Relaxed surfaces of Zr4Zn2O (Fd-3m)

Miller indices refer to the conventional cell with roughly a = 12.4 Å. A slab's termination, or an adsorbate's site, needn't be the most stable one. Unless it was free, the lattice is the bulk crystal's, which may come from another functional.

A (110) slab (8 O, 16 Zn and 32 Zr atoms), relaxed in r2SCAN with the first 28 atoms held:
56
Lattice="8.7913 0 0 0 12.4327 0 0 0 22.2044" pbc="T T F"
Zr 0 0 10.309
Zr 4.396 0 10.309
Zr 2.198 2.367 10.309
Zn 5.007 2.676 10.309
Zn 8.18 2.676 10.309
Zr 6.593 5.476 10.309
O 0 6.216 10.309
O 4.396 6.216 10.309
Zr 2.198 6.957 10.309
Zn 0.611 9.757 10.309
Zn 3.785 9.757 10.309
Zr 6.593 10.065 10.309
Zn 6.593 0.432 11.896
Zr 0.575 4.662 11.932
Zr 3.821 4.662 11.932
Zr 4.971 7.77 11.932
Zr 8.216 7.77 11.932
Zn 2.198 12.001 11.896
O 2.198 3.108 12.507
Zr 6.593 3.108 12.507
Zr 2.198 9.325 12.507
O 6.593 9.325 12.507
Zr 0.575 1.554 13.082
Zr 3.821 1.554 13.082
Zn 6.593 5.784 13.118
Zn 2.198 6.648 13.118
Zr 4.971 10.879 13.082
Zr 8.216 10.879 13.082
Zn 6.593 5.693 7.618
Zn 2.198 6.739 7.618
Zr 0.51 1.695 7.727
Zr 3.886 1.695 7.727
Zr 4.905 10.738 7.727
Zr 8.282 10.738 7.727
Zr 6.593 3.02 8.095
O 2.198 3.143 8.125
O 6.593 9.289 8.125
Zr 2.198 9.412 8.095
Zn 6.593 0.353 8.387
Zn 2.198 12.079 8.387
Zr 0.588 4.656 8.706
Zr 3.807 4.656 8.706
Zr 4.984 7.777 8.706
Zr 8.203 7.777 8.706
O 0 0 14.45
O 4.396 0 14.45
Zr 6.593 0.675 14.629
Zr 2.198 3.958 14.567
Zr 6.593 8.474 14.567
Zr 2.198 11.758 14.629
Zr 0 6.216 14.66
Zr 4.396 6.216 14.66
Zn 5.099 3.5 14.79
Zn 8.088 3.5 14.79
Zn 0.703 8.933 14.79
Zn 3.692 8.933 14.79

A (110) slab (8 O, 16 Zn and 32 Zr atoms), relaxed in r2SCAN with the first 28 atoms held:
56
Lattice="8.7913 0 0 0 12.4327 0 0 0 22.2044" pbc="T T F"
Zn 6.593 5.693 6.368
Zn 2.198 6.739 6.368
Zr 0.51 1.695 6.477
Zr 3.886 1.695 6.477
Zr 4.905 10.738 6.477
Zr 8.282 10.738 6.477
Zr 6.593 3.02 6.845
Zr 2.198 9.412 6.845
O 2.198 3.143 6.875
O 6.593 9.289 6.875
Zn 6.593 0.353 7.137
Zn 2.198 12.079 7.137
Zr 0.588 4.656 7.456
Zr 3.807 4.656 7.456
Zr 4.984 7.777 7.456
Zr 8.203 7.777 7.456
Zr 0 0 9.059
Zr 4.396 0 9.059
Zr 2.198 2.367 9.059
Zn 5.007 2.676 9.059
Zn 8.18 2.676 9.059
Zr 6.593 5.476 9.059
O 0 6.216 9.059
O 4.396 6.216 9.059
Zr 2.198 6.957 9.059
Zn 0.611 9.757 9.059
Zn 3.785 9.757 9.059
Zr 6.593 10.065 9.059
Zn 6.593 0.394 10.678
Zr 0.571 4.684 10.677
Zr 3.825 4.684 10.677
Zr 4.967 7.749 10.677
Zr 8.22 7.749 10.677
Zn 2.198 12.039 10.678
O 2.198 3.141 11.228
O 6.593 9.291 11.228
Zr 6.593 3.024 11.351
Zr 2.198 9.408 11.351
Zr 0.556 1.575 11.877
Zr 3.839 1.575 11.877
Zn 6.593 5.747 11.904
Zn 2.198 6.686 11.904
Zr 4.952 10.858 11.877
Zr 8.235 10.858 11.877
O 0 0 13.232
O 4.396 0 13.232
Zr 2.198 3.971 13.311
Zr 6.593 8.462 13.311
Zr 6.593 0.658 13.424
Zr 0 6.216 13.417
Zr 4.396 6.216 13.417
Zr 2.198 11.775 13.424
Zn 5.09 3.505 13.605
Zn 8.097 3.505 13.605
Zn 0.694 8.928 13.605
Zn 3.701 8.928 13.605

A (110) slab with H added as an adsorbate (1 H, 8 O, 16 Zn and 32 Zr atoms), relaxed in r2SCAN with the first 28 atoms held:
57
Lattice="8.7913 0 0 0 12.4327 0 0 0 22.2044" pbc="T T F"
Zn 5.099 3.5 6.164
Zn 8.088 3.5 6.164
Zn 0.703 8.933 6.164
Zn 3.692 8.933 6.164
Zr 6.593 0.675 6.326
Zr 0 6.216 6.295
Zr 4.396 6.216 6.295
Zr 2.198 11.758 6.326
Zr 2.198 3.958 6.387
Zr 6.593 8.474 6.387
O 0 0 6.504
O 4.396 0 6.504
Zn 6.593 5.784 7.837
Zn 2.198 6.648 7.837
Zr 0.575 1.554 7.873
Zr 3.821 1.554 7.873
Zr 4.971 10.879 7.873
Zr 8.216 10.879 7.873
O 2.198 3.108 8.448
Zr 6.593 3.108 8.448
Zr 2.198 9.325 8.448
O 6.593 9.325 8.448
Zr 0.575 4.662 9.023
Zr 3.821 4.662 9.023
Zr 4.971 7.77 9.023
Zr 8.216 7.77 9.023
Zn 6.593 0.432 9.059
Zn 2.198 12.001 9.059
Zr 2.197 2.357 10.634
O 4.405 6.215 10.617
O 8.788 6.23 10.64
Zn 3.781 9.734 10.647
Zn 0.627 9.765 10.643
Zr 6.598 10.096 10.631
Zn 5.031 2.67 10.655
Zn 8.159 2.707 10.669
Zr 6.599 5.464 10.712
Zr 2.201 6.963 10.715
Zr 0.009 0.021 10.778
Zr 4.37 12.419 10.785
Zr 3.823 4.646 12.239
Zr 5.006 7.776 12.232
Zr 0.603 4.675 12.254
Zr 8.239 7.819 12.272
Zn 6.559 0.382 12.635
Zn 2.189 12.083 12.737
O 2.193 3.159 12.815
O 6.564 9.305 12.802
Zr 6.589 3.04 12.896
Zr 2.208 9.403 12.866
Zr 0.501 1.729 13.276
Zr 3.857 1.73 13.278
Zr 4.921 10.732 13.289
Zr 8.258 10.755 13.26
Zn 6.639 5.723 13.37
Zn 2.299 6.721 13.374
H 0.361 8.959 13.817

A (110) slab with H added as an adsorbate (1 H, 8 O, 16 Zn and 32 Zr atoms), relaxed in r2SCAN with the first 28 atoms held:
57
Lattice="8.7913 0 0 0 12.4327 0 0 0 22.2044" pbc="T T F"
Zn 6.593 5.693 6.368
Zn 2.198 6.739 6.368
Zr 0.51 1.695 6.477
Zr 3.886 1.695 6.477
Zr 4.905 10.738 6.477
Zr 8.282 10.738 6.477
Zr 6.593 3.02 6.845
Zr 2.198 9.412 6.845
O 2.198 3.143 6.875
O 6.593 9.289 6.875
Zn 6.593 0.353 7.137
Zn 2.198 12.079 7.137
Zr 0.588 4.656 7.456
Zr 3.807 4.656 7.456
Zr 4.984 7.777 7.456
Zr 8.203 7.777 7.456
Zr 0 0 9.059
Zr 4.396 0 9.059
Zr 2.198 2.367 9.059
Zn 5.007 2.676 9.059
Zn 8.18 2.676 9.059
Zr 6.593 5.476 9.059
O 0 6.216 9.059
O 4.396 6.216 9.059
Zr 2.198 6.957 9.059
Zn 0.611 9.757 9.059
Zn 3.785 9.757 9.059
Zr 6.593 10.065 9.059
Zn 6.593 0.377 10.683
Zr 0.569 4.686 10.694
Zr 3.826 4.686 10.694
Zr 4.974 7.745 10.68
Zr 8.213 7.745 10.68
Zn 2.198 12.009 10.671
O 2.198 3.144 11.241
O 6.593 9.288 11.227
Zr 6.593 3.005 11.349
Zr 2.198 9.369 11.328
Zn 6.593 5.705 11.801
Zr 0.561 1.566 11.885
Zr 3.835 1.566 11.885
Zr 4.948 10.851 11.868
Zr 8.239 10.851 11.868
Zn 2.198 6.643 12.039
O 0.011 12.413 13.23
O 4.385 12.413 13.23
Zr 2.198 3.93 13.33
Zr 6.593 8.464 13.321
Zr 6.593 0.623 13.426
Zr 2.198 11.753 13.417
Zr 4.571 6.213 13.484
Zr 8.615 6.213 13.484
Zn 5.095 3.462 13.611
Zn 8.092 3.462 13.611
Zn 0.713 8.883 13.568
Zn 3.682 8.883 13.568
H 6.593 6.745 14.433

A (110) slab with H added as an adsorbate (1 H, 8 O, 16 Zn and 32 Zr atoms), relaxed in r2SCAN with the first 28 atoms held:
57
Lattice="8.7913 0 0 0 12.4327 0 0 0 22.2044" pbc="T T F"
Zn 6.593 5.693 6.368
Zn 2.198 6.739 6.368
Zr 0.51 1.695 6.477
Zr 3.886 1.695 6.477
Zr 4.905 10.738 6.477
Zr 8.282 10.738 6.477
Zr 6.593 3.02 6.845
Zr 2.198 9.412 6.845
O 2.198 3.143 6.875
O 6.593 9.289 6.875
Zn 6.593 0.353 7.137
Zn 2.198 12.079 7.137
Zr 0.588 4.656 7.456
Zr 3.807 4.656 7.456
Zr 4.984 7.777 7.456
Zr 8.203 7.777 7.456
Zr 0 0 9.059
Zr 4.396 0 9.059
Zr 2.198 2.367 9.059
Zn 5.007 2.676 9.059
Zn 8.18 2.676 9.059
Zr 6.593 5.476 9.059
O 0 6.216 9.059
O 4.396 6.216 9.059
Zr 2.198 6.957 9.059
Zn 0.611 9.757 9.059
Zn 3.785 9.757 9.059
Zr 6.593 10.065 9.059
Zn 6.6 0.396 10.672
Zr 0.57 4.679 10.672
Zr 3.827 4.692 10.697
Zr 8.222 7.743 10.684
Zr 4.974 7.754 10.668
Zn 2.2 12.033 10.677
O 2.192 3.143 11.242
O 6.599 9.292 11.228
Zr 6.61 3.021 11.346
Zr 2.213 9.411 11.352
Zr 0.566 1.565 11.871
Zr 3.84 1.572 11.872
Zn 6.555 5.755 11.937
Zn 2.147 6.695 11.878
Zr 4.966 10.866 11.875
Zr 8.245 10.856 11.878
O 4.416 0.014 13.22
O 0.008 12.427 13.234
Zr 2.189 3.989 13.319
Zr 6.59 8.49 13.316
Zr 6.611 0.659 13.418
Zr 0 6.192 13.436
Zr 4.299 6.29 13.41
Zr 2.203 11.782 13.426
Zn 5.118 3.548 13.507
Zn 8.123 3.491 13.608
Zn 0.703 8.904 13.6
Zn 3.715 9.001 13.631
H 3.879 4.562 14.538
